Relaxed structures from a DFT study of interstitial B at the (111) twin boundary in MnP-type NiSi

They can include metastable forms and reference structures, such as a clean host or a free molecule. Learned potentials proposed many of the starting structures, and made any amorphous part.

A slab (BNi120Si120), relaxed in r2SCAN with the first 42 atoms held:
241
Lattice="10.3848 6.2326 0 -7.9396 6.2326 0 0 0 37.08" pbc="T T F"
Si -6.46 6.604 17.323
Si -0.352 6.603 17.323
Si 5.756 6.603 17.323
Ni -4.723 5.061 17.432
Ni 1.385 5.062 17.432
Ni 7.494 5.061 17.432
Si -2.501 4.282 17.643
Si 3.607 4.282 17.643
Si 1.776 10.515 17.643
Ni 2.162 2.571 17.686
Si -0.055 3.265 17.675
Ni 0.33 8.804 17.686
Ni 6.438 8.804 17.686
Si -1.886 9.498 17.675
Si 4.222 9.498 17.675
Si -4.05 7.264 17.844
Si 2.059 7.263 17.844
Si 8.167 7.263 17.844
Ni 0.085 1.333 18.978
Ni -0.811 5.036 18.977
Ni 5.298 5.035 18.977
Ni -1.746 7.565 18.978
Ni 4.362 7.565 18.978
Ni 3.466 11.268 18.977
Si -4.04 7.27 20.108
Si 2.068 7.269 20.108
Si 8.176 7.269 20.108
Ni 2.168 2.575 20.275
Si -0.048 3.268 20.272
Si -2.494 4.283 20.309
Si 3.614 4.283 20.309
Ni 0.337 8.808 20.275
Ni 6.445 8.808 20.275
Si -1.879 9.5 20.272
Si 4.229 9.5 20.272
Si 1.783 10.516 20.309
Ni -4.713 5.064 20.511
Ni 1.395 5.064 20.511
Ni 7.504 5.064 20.511
Si -6.449 6.605 20.629
Si -0.341 6.605 20.629
Si 5.767 6.605 20.629
Ni -2.788 7.223 6.472
Ni 3.355 7.197 6.473
Ni -0.801 0.939 6.567
B -6.853 6.576 6.655
Ni -1.693 4.924 6.861
Ni 4.412 4.894 6.875
Ni 2.558 11.098 6.887
Si -5.568 5.126 7.121
Si 0.495 5.25 7.182
Si 6.589 5.219 7.153
Si -1.749 2.804 7.415
Si 4.328 2.781 7.448
Si 2.492 8.981 7.439
Si -1.114 8.132 7.53
Si 5.029 8.142 7.505
Si 0.71 2.115 7.596
Ni -3.908 3.626 7.593
Ni 0.332 9.842 7.61
Ni 2.226 3.702 7.653
Ni -5.16 7.35 7.736
Ni 7.197 7.351 7.83
Ni 1.034 7.358 7.882
Si -3.357 5.829 8.046
Si 8.826 5.764 8.055
Si 2.779 5.859 8.082
Ni -7.159 6.233 8.831
Ni -1.038 6.21 8.828
Ni 5.11 6.213 8.798
Ni 5.98 3.691 8.907
Ni 4.126 9.942 8.866
Ni -0.128 3.755 8.962
Si -4.029 4.021 9.789
Si 2.112 4.068 9.83
Si 0.261 10.239 9.799
Ni 3.834 2.527 9.855
Ni -2.262 2.552 9.91
Ni 2.031 8.756 9.925
Si -0.014 1.762 10.129
Si -5.488 7.006 10.099
Si 0.635 6.988 10.125
Si 6.754 6.997 10.108
Si -1.837 7.982 10.115
Si 4.301 8.003 10.088
Ni -3.254 6.22 10.305
Ni 2.895 6.235 10.341
Ni 8.969 6.212 10.317
Si -1.528 4.685 10.51
Si 4.609 4.667 10.462
Si 2.761 10.898 10.47
Ni -5.401 5.006 11.258
Ni 0.712 4.998 11.298
Ni 6.827 4.992 11.28
Ni 1.685 2.51 11.528
Ni -0.145 8.731 11.537
Ni 5.973 8.736 11.532
Si -2.164 2.815 12.209
Si 3.942 2.804 12.182
Si 2.118 9.053 12.209
Ni -0.448 1.295 12.445
Ni -2.282 7.52 12.437
Ni 3.834 7.537 12.434
Si -3.681 5.751 12.597
Si 2.435 5.766 12.616
Si 8.541 5.758 12.604
Si -0.033 6.749 12.68
Si 6.078 6.747 12.668
Si -6.141 6.754 12.666
Ni -1.427 4.982 12.807
Ni 4.678 4.979 12.771
Ni 2.849 11.22 12.784
Si 0.279 3.451 13.034
Si -1.559 9.683 13.023
Si 4.562 9.696 13.017
Ni -3.56 3.757 13.744
Ni 2.553 3.759 13.731
Ni 0.712 9.991 13.734
Ni -4.411 7.506 13.984
Ni 1.698 7.511 13.991
Ni 7.806 7.505 13.992
Si -0.322 1.557 14.736
Si -2.156 7.787 14.73
Si 3.954 7.792 14.727
Ni -6.544 6.265 14.979
Ni -0.435 6.263 14.985
Ni 5.671 6.265 14.977
Si -1.846 4.519 15.094
Si 4.264 4.519 15.078
Si 2.431 10.751 15.081
Si -4.31 5.505 15.17
Si 1.8 5.504 15.172
Si 7.904 5.501 15.171
Ni 0.406 3.721 15.312
Ni -1.431 9.953 15.306
Ni 4.68 9.956 15.305
Si 2.117 2.2 15.478
Si 0.283 8.434 15.481
Si 6.39 8.433 15.481
Ni -1.718 2.546 16.222
Ni -3.551 8.781 16.216
Ni 2.56 8.781 16.218
Ni -2.575 6.268 16.495
Ni 3.536 6.266 16.495
Ni 9.641 6.265 16.493
Ni -2.56 6.27 21.451
Ni 3.548 6.27 21.451
Ni 9.656 6.27 21.45
Ni -1.707 2.551 21.734
Ni -3.539 8.784 21.734
Ni 2.57 8.784 21.734
Si 2.128 2.2 22.477
Si 0.296 8.433 22.477
Si 6.404 8.433 22.477
Ni 0.418 3.721 22.634
Ni -1.413 9.955 22.634
Ni 4.695 9.954 22.634
Si -4.299 5.506 22.773
Si 1.809 5.506 22.773
Si 7.917 5.506 22.773
Si -1.832 4.523 22.87
Si 4.276 4.523 22.87
Si 2.445 10.756 22.87
Ni -6.535 6.267 22.979
Ni -0.427 6.267 22.978
Ni 5.682 6.267 22.978
Si -0.311 1.56 23.217
Si -2.142 7.793 23.217
Si 3.966 7.793 23.217
Ni -4.397 7.506 23.96
Ni 1.712 7.506 23.96
Ni 7.819 7.506 23.961
Ni -3.55 3.762 24.211
Ni 2.558 3.762 24.211
Ni 0.726 9.995 24.211
Si 0.297 3.451 24.923
Si -1.534 9.684 24.923
Si 4.574 9.684 24.923
Ni -1.416 4.989 25.171
Ni 4.692 4.989 25.171
Ni 2.86 11.222 25.171
Si -3.661 5.76 25.341
Si 2.448 5.759 25.341
Si 8.555 5.759 25.341
Si -6.113 6.743 25.293
Si -0.004 6.743 25.293
Si 6.103 6.743 25.293
Ni -0.422 1.291 25.507
Ni -2.253 7.524 25.507
Ni 3.854 7.524 25.507
Si -2.145 2.816 25.722
Si 3.963 2.816 25.722
Si 2.132 9.049 25.722
Ni 1.708 2.499 26.433
Ni -0.123 8.731 26.433
Ni 5.985 8.731 26.434
Ni -5.367 4.979 26.662
Ni 0.741 4.979 26.662
Ni 6.849 4.979 26.662
Si -1.504 4.682 27.48
Si 4.604 4.682 27.48
Si 2.773 10.915 27.48
Ni -3.214 6.214 27.618
Ni 2.894 6.214 27.618
Ni 9.003 6.214 27.618
Si 0.032 1.73 27.831
Si -1.8 7.963 27.831
Si 4.309 7.963 27.831
Si -5.475 6.953 27.867
Si 0.633 6.953 27.867
Si 6.741 6.953 27.867
Ni -2.243 2.501 27.985
Ni 3.865 2.501 27.985
Ni 2.034 8.733 27.985
Si -3.955 4.056 28.172
Si 2.153 4.056 28.172
Si 0.322 10.288 28.172
Ni -0.108 3.717 28.952
Ni 6 3.717 28.952
Ni 4.169 9.949 28.952
Ni -7.187 6.204 29.25
Ni -1.079 6.204 29.249
Ni 5.029 6.204 29.249
Si -3.225 5.889 30.005
Si 2.884 5.889 30.006
Si 8.992 5.889 30.005
Ni -5.086 7.36 30.094
Ni 1.022 7.36 30.094
Ni 7.131 7.36 30.094
Si -1.766 2.761 30.346
Si 4.342 2.761 30.346
Ni -3.908 3.618 30.337
Ni 2.2 3.618 30.337
Si 2.511 8.993 30.346
Ni 0.369 9.85 30.337
Si 0.617 1.976 30.392
Si -1.214 8.208 30.392
Si 4.894 8.208 30.392
Si -5.508 5.212 30.598
Si 0.6 5.212 30.597
Si 6.708 5.212 30.597

A slab (BNi120Si120), relaxed in r2SCAN with the first 42 atoms held:
241
Lattice="10.3848 6.2326 0 -7.9396 6.2326 0 0 0 37.08" pbc="T T F"
Si -6.46 6.604 17.323
Si -0.352 6.603 17.323
Si 5.756 6.603 17.323
Ni -4.723 5.061 17.432
Ni 1.385 5.062 17.432
Ni 7.494 5.061 17.432
Si -2.501 4.282 17.643
Si 3.607 4.282 17.643
Si 1.776 10.515 17.643
Ni 2.162 2.571 17.686
Si -0.055 3.265 17.675
Ni 0.33 8.804 17.686
Ni 6.438 8.804 17.686
Si -1.886 9.498 17.675
Si 4.222 9.498 17.675
Si -4.05 7.264 17.844
Si 2.059 7.263 17.844
Si 8.167 7.263 17.844
Ni 0.085 1.333 18.978
Ni -0.811 5.036 18.977
Ni 5.298 5.035 18.977
Ni -1.746 7.565 18.978
Ni 4.362 7.565 18.978
Ni 3.466 11.268 18.977
Si -4.04 7.27 20.108
Si 2.068 7.269 20.108
Si 8.176 7.269 20.108
Ni 2.168 2.575 20.275
Si -0.048 3.268 20.272
Si -2.494 4.283 20.309
Si 3.614 4.283 20.309
Ni 0.337 8.808 20.275
Ni 6.445 8.808 20.275
Si -1.879 9.5 20.272
Si 4.229 9.5 20.272
Si 1.783 10.516 20.309
Ni -4.713 5.064 20.511
Ni 1.395 5.064 20.511
Ni 7.504 5.064 20.511
Si -6.449 6.605 20.629
Si -0.341 6.605 20.629
Si 5.767 6.605 20.629
Ni -0.957 0.997 6.497
Ni -2.789 7.229 6.498
Ni 3.32 7.229 6.498
Ni -1.699 4.896 6.86
Ni 4.409 4.896 6.86
Ni 2.578 11.129 6.86
Si -5.628 5.251 7.184
Si 0.48 5.251 7.185
Si 6.588 5.251 7.184
Si 0.719 1.93 7.529
Si -1.789 2.799 7.473
Si 4.319 2.799 7.473
Si -1.112 8.163 7.529
Si 4.996 8.163 7.529
Si 2.488 9.032 7.472
Ni -3.949 3.646 7.609
Ni 2.159 3.646 7.609
Ni 0.328 9.879 7.609
Ni -5.072 7.367 7.868
Ni 1.036 7.367 7.868
Ni 7.145 7.367 7.869
Si -3.353 5.814 8.052
Si 2.755 5.814 8.052
Si 8.863 5.814 8.052
Ni -7.15 6.214 8.806
Ni -1.042 6.214 8.806
Ni 5.066 6.214 8.806
Ni -0.137 3.71 8.914
Ni 5.971 3.71 8.914
Ni 4.139 9.942 8.914
Si -4.016 4.024 9.793
Si 2.092 4.025 9.793
Si 0.26 10.257 9.793
Ni -2.254 2.534 9.916
Ni 3.854 2.534 9.916
Ni 2.022 8.767 9.916
Si 0.004 1.755 10.109
Si -5.476 6.987 10.11
Si 0.633 6.987 10.11
Si 6.741 6.987 10.11
Si -1.827 7.988 10.109
Si 4.281 7.988 10.109
Ni -3.236 6.217 10.315
Ni 2.872 6.217 10.315
Ni 8.98 6.217 10.314
Si -1.512 4.67 10.481
Si 4.596 4.67 10.481
Si 2.764 10.903 10.48
Ni -5.39 4.993 11.281
Ni 0.719 4.993 11.281
Ni 6.826 4.993 11.281
Ni 1.693 2.498 11.529
Ni -0.139 8.731 11.529
Ni 5.97 8.731 11.529
Si -2.158 2.813 12.207
Si 3.95 2.813 12.207
Si 2.119 9.045 12.207
Ni -0.443 1.29 12.439
Ni -2.274 7.523 12.439
Ni 3.834 7.523 12.439
Si -3.674 5.757 12.604
Si 2.435 5.757 12.604
Si 8.543 5.757 12.604
Si -6.135 6.746 12.669
Si -0.027 6.746 12.669
Si 6.081 6.746 12.669
Ni -1.426 4.982 12.79
Ni 4.682 4.982 12.791
Ni 2.851 11.214 12.79
Si 0.282 3.451 13.023
Si -1.549 9.683 13.023
Si 4.559 9.684 13.023
Ni -3.559 3.757 13.736
Ni 2.549 3.757 13.736
Ni 0.718 9.99 13.736
Ni -4.409 7.506 13.989
Ni 1.7 7.506 13.99
Ni 7.808 7.506 13.989
Si -0.322 1.556 14.73
Si -2.153 7.789 14.73
Si 3.955 7.789 14.73
Ni -6.543 6.263 14.981
Ni -0.435 6.263 14.98
Ni 5.673 6.263 14.98
Si -1.844 4.518 15.085
Si 4.264 4.518 15.085
Si 2.433 10.75 15.084
Si -4.309 5.502 15.17
Si 1.799 5.503 15.171
Si 7.907 5.502 15.17
Ni 0.404 3.721 15.306
Ni -1.427 9.953 15.307
Ni 4.681 9.953 15.306
Si 2.117 2.2 15.479
Si 0.285 8.433 15.48
Si 6.394 8.432 15.48
Ni -1.717 2.547 16.219
Ni -3.548 8.78 16.219
Ni 2.56 8.779 16.219
Ni -2.574 6.267 16.495
Ni 3.535 6.266 16.494
Ni 9.643 6.266 16.494
Ni -2.561 6.271 21.451
Ni 3.547 6.271 21.455
Ni 9.655 6.27 21.453
Ni -1.706 2.549 21.733
Ni -3.539 8.785 21.736
Ni 2.57 8.782 21.736
Si 2.125 2.203 22.475
Si 0.297 8.431 22.478
Si 6.406 8.433 22.478
Ni 0.416 3.724 22.64
Ni -1.412 9.955 22.637
Ni 4.695 9.951 22.636
Si -4.302 5.507 22.771
Si 1.81 5.506 22.777
Si 7.918 5.506 22.774
Si -1.837 4.522 22.861
Si 4.278 4.526 22.867
Si 2.446 10.755 22.867
Ni -6.535 6.266 22.974
Ni -0.424 6.264 22.974
Ni 5.685 6.268 22.981
Si -0.311 1.562 23.222
Si -2.14 7.793 23.217
Si 3.964 7.789 23.226
Ni -4.398 7.51 23.958
Ni 1.711 7.504 23.965
Ni 7.82 7.504 23.963
Ni -3.554 3.763 24.214
Ni 2.563 3.765 24.208
Ni 0.729 9.994 24.212
Si 0.299 3.452 24.926
Si -1.531 9.688 24.924
Si 4.572 9.678 24.924
Ni -1.417 4.985 25.146
Ni 4.693 4.992 25.168
Ni 2.862 11.22 25.167
Si -3.66 5.766 25.333
Si -6.117 6.747 25.282
Si -0.008 6.74 25.289
Si 6.103 6.746 25.298
Si 2.446 5.756 25.362
Si 8.558 5.76 25.351
Ni -0.422 1.295 25.515
Ni -2.254 7.529 25.507
Ni 3.849 7.522 25.525
Si -2.152 2.807 25.728
Si 3.965 2.824 25.722
Si 2.13 9.049 25.729
Ni 1.712 2.502 26.429
Ni -0.123 8.728 26.438
Ni 5.979 8.731 26.444
Ni -5.366 4.985 26.651
Ni 0.731 4.983 26.674
Ni 6.842 4.987 26.665
Si -1.518 4.686 27.432
Si 4.594 4.71 27.482
Si 2.767 10.921 27.469
Ni -3.223 6.226 27.612
Ni 9.003 6.227 27.629
Ni 2.879 6.223 27.667
Si 0.033 1.742 27.85
Si -5.48 6.969 27.841
Si -1.815 7.979 27.827
Si 4.299 7.966 27.849
Si 0.626 6.955 27.875
Si 6.746 6.962 27.879
Ni -2.241 2.511 27.999
Ni 3.856 2.517 27.982
Ni 2.019 8.736 27.998
Si -3.962 4.056 28.166
Si 2.136 4.058 28.19
Si 0.32 10.299 28.162
Ni -0.134 3.748 28.929
Ni 6.005 3.745 28.93
Ni 4.176 9.963 28.926
Ni -7.141 6.193 29.24
Ni -1.077 6.197 29.226
Ni 5.046 6.226 29.275
Si 2.843 5.843 30.038
Si 9.047 5.824 30
Si -3.216 5.9 29.952
Ni -5.027 7.341 30.082
Ni 1.026 7.301 30.116
Ni 7.191 7.346 30.113
Si 4.356 2.805 30.324
Ni -3.742 3.635 30.345
Si 2.561 8.928 30.345
Ni 0.427 9.828 30.315
Si 0.685 1.949 30.398
Ni 2.177 3.632 30.359
Si -1.187 8.254 30.38
Si 4.983 8.262 30.393
Si -1.603 2.625 30.495
B -1.571 4.64 30.513
Si -5.487 5.168 30.602
Si 6.746 5.192 30.59
Si 0.423 5.152 30.808

A slab (BNi120Si120), relaxed in r2SCAN with the first 42 atoms held:
241
Lattice="10.3848 6.2326 0 -7.9396 6.2326 0 0 0 37.08" pbc="T T F"
Si -6.46 6.604 17.323
Si -0.352 6.603 17.323
Si 5.756 6.603 17.323
Ni -4.723 5.061 17.432
Ni 1.385 5.062 17.432
Ni 7.494 5.061 17.432
Si -2.501 4.282 17.643
Si 3.607 4.282 17.643
Si 1.776 10.515 17.643
Ni 2.162 2.571 17.686
Si -0.055 3.265 17.675
Ni 0.33 8.804 17.686
Ni 6.438 8.804 17.686
Si -1.886 9.498 17.675
Si 4.222 9.498 17.675
Si -4.05 7.264 17.844
Si 2.059 7.263 17.844
Si 8.167 7.263 17.844
Ni 0.085 1.333 18.978
Ni -0.811 5.036 18.977
Ni 5.298 5.035 18.977
Ni -1.746 7.565 18.978
Ni 4.362 7.565 18.978
Ni 3.466 11.268 18.977
Si -4.04 7.27 20.108
Si 2.068 7.269 20.108
Si 8.176 7.269 20.108
Ni 2.168 2.575 20.275
Si -0.048 3.268 20.272
Si -2.494 4.283 20.309
Si 3.614 4.283 20.309
Ni 0.337 8.808 20.275
Ni 6.445 8.808 20.275
Si -1.879 9.5 20.272
Si 4.229 9.5 20.272
Si 1.783 10.516 20.309
Ni -4.713 5.064 20.511
Ni 1.395 5.064 20.511
Ni 7.504 5.064 20.511
Si -6.449 6.605 20.629
Si -0.341 6.605 20.629
Si 5.767 6.605 20.629
Ni 3.294 7.202 6.481
Ni -2.693 7.25 6.536
Ni -0.882 1.23 6.566
Ni -1.579 4.772 6.77
Ni 4.431 4.888 6.794
Ni 2.611 11.235 6.842
B 0.009 3.229 6.929
Si 1.177 1.442 6.97
Si 0.507 5.231 7.193
Si 6.599 5.209 7.168
Si -5.591 5.275 7.175
Si 2.506 9.072 7.388
Si 4.37 2.827 7.521
Si 4.971 8.131 7.493
Ni 2.055 3.522 7.57
Ni -3.993 3.606 7.577
Si -1.064 8.217 7.581
Ni 0.379 9.91 7.604
Si -1.869 2.827 7.706
Ni 1.077 7.345 7.833
Ni 7.134 7.34 7.86
Si -3.237 5.696 7.961
Si 2.785 5.731 8.012
Si 8.878 5.875 8.005
Ni -4.878 7.305 8.016
Ni -7.123 6.238 8.837
Ni -1.028 6.222 8.768
Ni 5.079 6.203 8.786
Ni 4.132 9.943 8.873
Ni -0.13 3.749 9.039
Ni 6.006 3.74 8.97
Si -4.032 4.002 9.776
Si 2.11 4.011 9.776
Si 0.289 10.285 9.79
Ni 2.028 8.766 9.875
Ni -2.261 2.51 10.001
Ni 3.874 2.535 9.957
Si 0.015 1.751 10.124
Si 0.637 6.991 10.09
Si 6.736 6.963 10.119
Si -1.814 7.982 10.099
Si 4.281 7.993 10.083
Ni -3.271 6.227 10.219
Si -5.507 7.009 10.183
Ni 2.87 6.215 10.264
Ni 8.987 6.218 10.314
Si -1.544 4.705 10.502
Si 4.599 4.683 10.495
Si 2.774 10.898 10.468
Ni -5.387 4.985 11.279
Ni 0.714 4.994 11.262
Ni 6.835 4.987 11.29
Ni -0.133 8.731 11.521
Ni 5.971 8.721 11.527
Ni 1.696 2.517 11.554
Si 3.954 2.828 12.23
Si 2.119 9.042 12.185
Si -2.159 2.825 12.254
Ni -0.448 1.299 12.445
Ni -2.282 7.525 12.417
Ni 3.835 7.52 12.42
Si -3.672 5.761 12.571
Si 2.435 5.754 12.575
Si 8.545 5.763 12.607
Si -6.146 6.744 12.682
Si -0.027 6.744 12.655
Si 6.085 6.742 12.678
Ni -1.433 4.994 12.804
Ni 4.684 4.986 12.804
Ni 2.847 11.206 12.785
Si 0.277 3.466 13.031
Si -1.544 9.682 13.024
Si 4.555 9.678 13.015
Ni -3.573 3.768 13.742
Ni 2.549 3.769 13.745
Ni 0.72 9.989 13.728
Ni -4.411 7.505 13.987
Ni 1.695 7.506 13.973
Ni 7.805 7.505 14.006
Si -0.324 1.563 14.736
Si -2.156 7.786 14.721
Si 3.95 7.786 14.72
Ni -6.547 6.265 14.982
Ni -0.434 6.266 14.977
Ni 5.672 6.264 14.982
Si -1.848 4.522 15.09
Si 4.264 4.52 15.093
Si 2.43 10.75 15.082
Si -4.314 5.507 15.172
Si 1.8 5.511 15.167
Si 7.907 5.497 15.173
Ni 0.406 3.726 15.311
Ni -1.425 9.949 15.306
Ni 4.676 9.954 15.301
Si 2.118 2.203 15.48
Si 0.288 8.431 15.475
Si 6.386 8.436 15.483
Ni -1.719 2.549 16.223
Ni -3.547 8.778 16.218
Ni 2.559 8.779 16.215
Ni -2.574 6.269 16.493
Ni 3.536 6.269 16.495
Ni 9.642 6.266 16.493
Ni -2.56 6.27 21.451
Ni 3.548 6.27 21.451
Ni 9.656 6.27 21.451
Ni -1.707 2.551 21.734
Ni -3.539 8.784 21.734
Ni 2.57 8.784 21.734
Si 2.128 2.2 22.477
Si 0.297 8.432 22.477
Si 6.405 8.432 22.477
Ni 0.418 3.721 22.634
Ni -1.413 9.954 22.634
Ni 4.695 9.953 22.634
Si -4.299 5.505 22.773
Si 1.808 5.506 22.773
Si 7.917 5.506 22.773
Si -1.832 4.523 22.87
Si 4.276 4.523 22.87
Si 2.445 10.755 22.87
Ni -6.535 6.266 22.978
Ni -0.427 6.266 22.979
Ni 5.682 6.266 22.979
Si -0.311 1.56 23.217
Si -2.143 7.792 23.217
Si 3.966 7.792 23.217
Ni -4.397 7.505 23.961
Ni 1.711 7.505 23.961
Ni 7.819 7.505 23.961
Ni -3.55 3.761 24.211
Ni 2.558 3.761 24.211
Ni 0.727 9.994 24.211
Si 0.297 3.451 24.923
Si -1.534 9.683 24.923
Si 4.574 9.683 24.923
Ni -1.417 4.988 25.172
Ni 4.692 4.988 25.172
Ni 2.86 11.221 25.171
Si -3.661 5.759 25.341
Si 2.447 5.758 25.341
Si 8.556 5.758 25.341
Si -6.113 6.742 25.293
Si -0.005 6.742 25.293
Si 6.104 6.742 25.293
Ni -0.422 1.29 25.507
Ni -2.254 7.523 25.507
Ni 3.854 7.523 25.507
Si -2.145 2.816 25.723
Si 3.963 2.816 25.723
Si 2.132 9.048 25.723
Ni 1.708 2.498 26.434
Ni -0.123 8.73 26.434
Ni 5.985 8.73 26.434
Ni -5.367 4.978 26.663
Ni 0.741 4.978 26.663
Ni 6.849 4.978 26.663
Si -1.504 4.681 27.48
Si 4.604 4.681 27.48
Si 2.773 10.913 27.48
Ni -3.214 6.213 27.618
Ni 2.894 6.213 27.619
Ni 9.002 6.213 27.619
Si 0.032 1.729 27.831
Si -1.8 7.962 27.831
Si 4.308 7.962 27.831
Si -5.475 6.952 27.868
Si 0.633 6.952 27.868
Si 6.741 6.952 27.868
Ni -2.243 2.5 27.986
Ni 3.865 2.5 27.986
Ni 2.034 8.732 27.986
Si -3.956 4.054 28.173
Si 2.153 4.054 28.173
Si 0.321 10.287 28.172
Ni -0.108 3.716 28.952
Ni 6 3.716 28.952
Ni 4.169 9.948 28.952
Ni -7.187 6.203 29.25
Ni -1.079 6.203 29.25
Ni 5.029 6.203 29.25
Si -3.225 5.888 30.005
Si 2.883 5.888 30.006
Si 8.992 5.888 30.006
Ni -5.086 7.358 30.095
Ni 1.022 7.358 30.094
Ni 7.13 7.358 30.094
Si -1.766 2.759 30.347
Si 4.342 2.759 30.347
Ni -3.908 3.616 30.338
Ni 2.2 3.616 30.338
Si 2.51 8.992 30.347
Ni 0.369 9.849 30.338
Si 0.617 1.974 30.392
Si -1.214 8.207 30.392
Si 4.894 8.207 30.392
Si -5.509 5.211 30.598
Si 0.6 5.211 30.598
Si 6.708 5.211 30.598
